Relaxed structures from a DFT study of SiCl4 adsorbed on bare monoclinic ZrO2(001)

They can include metastable forms and reference structures, such as a clean host or a free molecule. Learned potentials proposed many of the starting structures, and made any amorphous part.

A slab (Cl4O64SiZr32), relaxed in r2SCAN+rVV10 with the first 24 atoms held:
101
Lattice="10.2553 0 0 0 10.4642 0 0 0 31" pbc="T T F"
O 4.068 3.734 5
O 9.196 3.734 5
O 4.068 8.966 5
O 9.196 8.966 5
O 1.314 1.067 5.239
O 6.441 1.067 5.239
O 1.314 6.299 5.239
O 6.441 6.299 5.239
Zr 2.827 5.001 5.897
Zr 7.954 5.001 5.897
Zr 2.827 10.233 5.897
Zr 7.954 10.233 5.897
Zr 0.121 2.426 6.085
Zr 5.249 2.426 6.085
Zr 0.121 7.658 6.085
Zr 5.249 7.658 6.085
O 1.55 3.726 6.686
O 6.678 3.726 6.686
O 1.55 8.959 6.686
O 6.678 8.959 6.686
O 3.697 1.302 6.989
O 8.825 1.302 6.989
O 3.697 6.534 6.989
O 8.825 6.534 6.989
O 3.952 3.992 7.609
O 9.075 3.99 7.625
O 3.959 9.218 7.599
O 9.084 9.227 7.614
O 0.919 1.595 7.986
O 6.061 1.581 7.965
O 0.929 6.818 7.971
O 6.059 6.814 7.97
Zr 2.487 2.844 8.5
Zr 7.614 2.837 8.514
Zr 2.497 8.073 8.497
Zr 7.622 8.073 8.504
Zr 4.812 0.23 8.802
Zr 9.936 0.236 8.826
Zr 4.807 5.472 8.809
Zr 9.94 5.47 8.812
O 1.229 4.183 9.343
O 6.347 4.174 9.343
O 6.361 9.418 9.326
O 1.259 9.451 9.309
O 3.263 1.332 9.733
O 3.281 6.573 9.726
O 8.401 6.559 9.732
O 8.38 1.322 9.757
O 3.604 3.901 10.239
O 3.646 9.148 10.219
O 8.754 9.13 10.241
O 8.722 3.876 10.283
O 5.647 1.046 10.633
O 0.529 6.263 10.64
O 5.661 6.273 10.647
O 0.49 1.019 10.7
Zr 2.064 4.985 11.168
Zr 7.189 4.976 11.175
Zr 2.094 10.227 11.155
Zr 7.226 10.259 11.153
Zr 4.359 2.373 11.46
Zr 9.482 2.367 11.546
Zr 9.52 7.609 11.476
Zr 4.449 7.674 11.465
O 0.888 8.823 11.93
O 5.928 3.635 12.029
O 0.787 3.66 12.022
O 6.052 8.875 12.005
O 2.942 6.513 12.346
O 8.038 1.189 12.442
O 2.887 1.256 12.375
O 8.084 6.409 12.359
O 3.282 9.177 12.935
O 3.166 3.956 12.966
O 8.441 9.069 12.993
O 8.28 3.854 13.073
O 5.275 1.519 13.254
O 0.203 6.751 13.306
O 5.333 6.832 13.294
O 0.128 1.56 13.4
Zr 1.768 7.952 13.784
Zr 6.638 2.843 13.915
Zr 1.595 2.853 13.914
Zr 6.787 8.076 13.943
Zr 4.066 5.503 14.023
Zr 9.356 0.021 14.116
Zr 4.013 0.282 14.132
Zr 9.167 5.455 14.082
O 5.614 4.34 14.645
O 0.758 9.455 14.59
O 5.573 9.454 14.716
O 0.426 4.209 14.776
O 2.732 1.551 14.978
O 2.856 6.72 14.984
O 7.898 6.671 14.971
O 7.793 1.223 15.101
Cl 5.476 2.002 16.305
Cl 8.673 9.418 16.346
Si 7.273 0.776 16.633
Cl 8.402 1.922 17.9
Cl 6.152 9.986 17.869

A slab (Cl4O64SiZr32), relaxed in r2SCAN+rVV10 with the first 24 atoms held:
101
Lattice="10.2553 0 0 0 10.4642 0 0 0 31" pbc="T T F"
O 4.068 3.734 5
O 9.196 3.734 5
O 4.068 8.966 5
O 9.196 8.966 5
O 1.314 1.067 5.239
O 6.441 1.067 5.239
O 1.314 6.299 5.239
O 6.441 6.299 5.239
Zr 2.827 5.001 5.897
Zr 7.954 5.001 5.897
Zr 2.827 10.233 5.897
Zr 7.954 10.233 5.897
Zr 0.121 2.426 6.085
Zr 5.249 2.426 6.085
Zr 0.121 7.658 6.085
Zr 5.249 7.658 6.085
O 1.55 3.726 6.686
O 6.678 3.726 6.686
O 1.55 8.959 6.686
O 6.678 8.959 6.686
O 3.697 1.302 6.989
O 8.825 1.302 6.989
O 3.697 6.534 6.989
O 8.825 6.534 6.989
O 3.945 3.995 7.622
O 9.072 3.988 7.618
O 3.943 9.209 7.629
O 9.075 9.222 7.608
O 6.079 1.551 7.941
O 0.947 6.803 7.945
O 6.08 6.785 7.948
O 0.94 1.58 7.951
Zr 2.478 2.848 8.515
Zr 7.601 2.844 8.506
Zr 2.47 8.081 8.528
Zr 7.628 8.051 8.501
Zr 4.82 0.229 8.801
Zr 9.933 0.249 8.797
Zr 4.805 5.485 8.809
Zr 9.949 5.472 8.8
O 1.201 4.153 9.39
O 6.308 4.152 9.379
O 6.299 9.316 9.403
O 1.221 9.437 9.353
O 3.286 1.325 9.722
O 8.391 1.336 9.719
O 3.301 6.581 9.726
O 8.457 6.584 9.704
O 8.69 3.897 10.248
O 8.75 9.148 10.225
O 3.585 3.9 10.259
O 3.604 9.166 10.302
O 0.538 1.12 10.598
O 5.689 1.073 10.57
O 0.615 6.346 10.572
O 5.713 6.347 10.636
Zr 7.145 4.933 11.2
Zr 2.081 5.03 11.184
Zr 7.185 10.204 11.154
Zr 2.081 10.326 11.177
Zr 9.623 7.667 11.45
Zr 4.386 2.357 11.472
Zr 9.465 2.384 11.478
Zr 4.457 7.686 11.503
O 0.949 8.912 12.028
O 5.856 3.67 12.101
O 0.638 3.851 12.117
O 8.106 1.107 12.325
O 8.178 6.393 12.293
O 3.035 6.505 12.333
O 5.835 9.132 12.26
O 2.81 1.399 12.352
O 8.429 8.992 12.897
O 8.248 3.781 12.97
O 3.144 3.966 12.957
O 5.398 1.339 13.153
O 0.195 1.474 13.227
O 0.35 6.709 13.224
O 3.356 9.139 13.159
O 5.47 6.719 13.278
Zr 1.647 2.764 13.78
Zr 9.489 5.173 13.888
Zr 7.205 7.584 13.874
Zr 1.708 8.062 13.94
Zr 9.183 0.178 14.047
Zr 6.631 2.732 14.025
Zr 4.102 5.463 14.043
Zr 4.907 10.108 14.102
O 0.367 9.311 14.691
O 0.576 4.07 14.816
O 5.52 4.209 14.781
O 8.038 1.522 14.903
O 6.306 9.032 14.913
O 8.246 6.304 14.95
O 2.867 6.681 14.971
O 2.27 1.649 15.352
Cl 5.298 1.303 16.002
Cl 2.966 9.431 16.435
Si 2.071 0.86 16.707
Cl 0.093 0.621 17.145
Cl 2.89 1.673 18.356

A slab (Cl4O64SiZr32), relaxed in r2SCAN+rVV10 with the first 24 atoms held:
101
Lattice="10.2553 0 0 0 10.4642 0 0 0 31" pbc="T T F"
O 4.068 3.734 5
O 9.196 3.734 5
O 4.068 8.966 5
O 9.196 8.966 5
O 1.314 1.067 5.239
O 6.441 1.067 5.239
O 1.314 6.299 5.239
O 6.441 6.299 5.239
Zr 2.827 5.001 5.897
Zr 7.954 5.001 5.897
Zr 2.827 10.233 5.897
Zr 7.954 10.233 5.897
Zr 0.121 2.426 6.085
Zr 5.249 2.426 6.085
Zr 0.121 7.658 6.085
Zr 5.249 7.658 6.085
O 1.55 3.726 6.686
O 6.678 3.726 6.686
O 1.55 8.959 6.686
O 6.678 8.959 6.686
O 3.697 1.302 6.989
O 8.825 1.302 6.989
O 3.697 6.534 6.989
O 8.825 6.534 6.989
O 3.954 3.998 7.615
O 9.084 3.986 7.605
O 3.954 9.219 7.603
O 9.086 9.223 7.584
O 0.931 1.579 7.968
O 6.059 1.566 7.981
O 0.937 6.806 7.958
O 6.063 6.8 7.97
Zr 2.494 2.832 8.502
Zr 7.622 2.83 8.496
Zr 7.648 8.039 8.482
Zr 2.489 8.075 8.504
Zr 4.812 0.213 8.824
Zr 9.935 0.229 8.809
Zr 4.812 5.47 8.817
Zr 9.959 5.455 8.807
O 6.359 4.186 9.333
O 1.222 9.419 9.347
O 1.228 4.152 9.362
O 6.328 9.332 9.377
O 3.253 1.302 9.734
O 8.345 1.287 9.743
O 8.426 6.537 9.706
O 3.288 6.559 9.721
O 3.609 3.862 10.24
O 8.726 3.85 10.22
O 3.611 9.127 10.204
O 8.772 9.116 10.152
O 0.483 1.068 10.649
O 0.588 6.302 10.613
O 5.599 0.995 10.679
O 5.686 6.296 10.709
Zr 7.236 10.195 11.109
Zr 7.197 4.935 11.151
Zr 2.094 4.99 11.169
Zr 2.107 10.29 11.161
Zr 9.622 7.683 11.448
Zr 4.328 2.355 11.516
Zr 9.45 2.36 11.521
Zr 4.392 7.672 11.479
O 5.921 3.58 11.978
O 0.879 8.969 12.037
O 0.652 3.804 12.081
O 5.827 9.105 12.185
O 3.045 6.437 12.313
O 8.12 6.453 12.303
O 7.942 1.192 12.374
O 2.707 1.402 12.356
O 8.401 9.05 12.751
O 8.268 3.884 12.926
O 3.134 3.974 12.932
O 3.294 9.152 12.869
O 0.281 6.849 13.277
O 5.206 1.437 13.419
O 0.042 1.515 13.351
O 5.302 6.957 13.494
Zr 1.595 2.769 13.774
Zr 7.176 7.65 13.828
Zr 6.655 2.863 13.915
Zr 9.468 5.287 13.92
Zr 4.912 10.021 13.916
Zr 1.617 8.289 13.986
Zr 8.921 0.209 14.106
Zr 3.947 5.541 14.103
O 5.539 4.305 14.638
O 6.639 9.408 14.719
O 0.534 4.128 14.782
O 0.164 9.453 14.756
O 2.64 6.787 14.892
O 7.873 1.657 14.988
O 8.187 6.396 14.96
O 2.745 2.244 15.345
Cl 3.341 9.614 15.796
Si 3.393 2.595 16.745
Cl 5.317 1.914 16.87
Cl 3.417 4.657 16.922
Cl 2.349 1.881 18.317

A slab (Cl4O64SiZr32), relaxed in r2SCAN+rVV10 with the first 24 atoms held:
101
Lattice="10.2553 0 0 0 10.4642 0 0 0 31" pbc="T T F"
O 4.068 3.734 5
O 9.196 3.734 5
O 4.068 8.966 5
O 9.196 8.966 5
O 1.314 1.067 5.239
O 6.441 1.067 5.239
O 1.314 6.299 5.239
O 6.441 6.299 5.239
Zr 2.827 5.001 5.897
Zr 7.954 5.001 5.897
Zr 2.827 10.233 5.897
Zr 7.954 10.233 5.897
Zr 0.121 2.426 6.085
Zr 5.249 2.426 6.085
Zr 0.121 7.658 6.085
Zr 5.249 7.658 6.085
O 1.55 3.726 6.686
O 6.678 3.726 6.686
O 1.55 8.959 6.686
O 6.678 8.959 6.686
O 3.697 1.302 6.989
O 8.825 1.302 6.989
O 3.697 6.534 6.989
O 8.825 6.534 6.989
O 3.964 3.99 7.599
O 9.09 3.991 7.564
O 3.954 9.233 7.612
O 9.078 9.211 7.606
O 0.941 1.567 7.956
O 6.056 1.565 7.979
O 0.931 6.814 7.964
O 6.062 6.804 7.98
Zr 2.514 2.817 8.494
Zr 7.64 2.82 8.468
Zr 2.492 8.069 8.499
Zr 7.623 8.063 8.516
Zr 4.799 0.237 8.839
Zr 9.97 0.205 8.805
Zr 4.824 5.45 8.822
Zr 9.93 5.461 8.793
O 1.25 4.186 9.297
O 6.349 4.148 9.355
O 1.238 9.384 9.361
O 6.319 9.374 9.394
O 8.406 1.296 9.707
O 3.269 6.543 9.74
O 3.251 1.295 9.755
O 8.381 6.533 9.752
O 8.763 3.876 10.097
O 3.656 3.865 10.201
O 3.616 9.119 10.221
O 8.717 9.094 10.221
O 0.57 1.042 10.598
O 0.519 6.278 10.634
O 5.652 1.076 10.697
O 5.65 6.289 10.692
Zr 7.225 4.942 11.139
Zr 2.122 5.008 11.078
Zr 7.205 10.213 11.153
Zr 2.118 10.277 11.188
Zr 9.554 2.414 11.372
Zr 9.511 7.587 11.523
Zr 4.372 7.655 11.488
Zr 4.427 2.444 11.589
O 0.889 3.625 11.911
O 0.71 9.026 12.04
O 5.968 3.711 12.147
O 5.75 9.109 12.175
O 8.097 1.241 12.31
O 7.94 6.44 12.427
O 2.839 6.543 12.355
O 2.972 1.276 12.468
O 8.518 3.85 12.644
O 3.16 4.05 12.807
O 3.17 9.088 12.852
O 8.278 9.12 12.857
O 0.26 1.551 13.242
O 0.086 6.813 13.312
O 5.252 6.734 13.417
O 5.366 1.591 13.476
Zr 7.142 2.646 13.806
Zr 1.587 2.973 13.777
Zr 6.899 7.893 13.891
Zr 1.493 8.127 13.858
Zr 4.529 10.287 13.876
Zr 9.3 0.135 13.957
Zr 3.734 5.663 14.061
Zr 8.946 5.329 14.162
O 0.43 4.276 14.577
O 0.355 9.389 14.826
O 8.067 1.253 14.938
O 7.432 4.21 14.92
O 5.864 9.278 14.865
O 2.648 6.916 15
O 8.082 6.925 15.06
O 3.167 0.067 15.346
Cl 3.576 3.667 15.615
Cl 0.947 1.683 16.424
Si 2.512 0.337 16.769
Cl 1.767 9.163 17.675
Cl 3.799 1.217 18.055
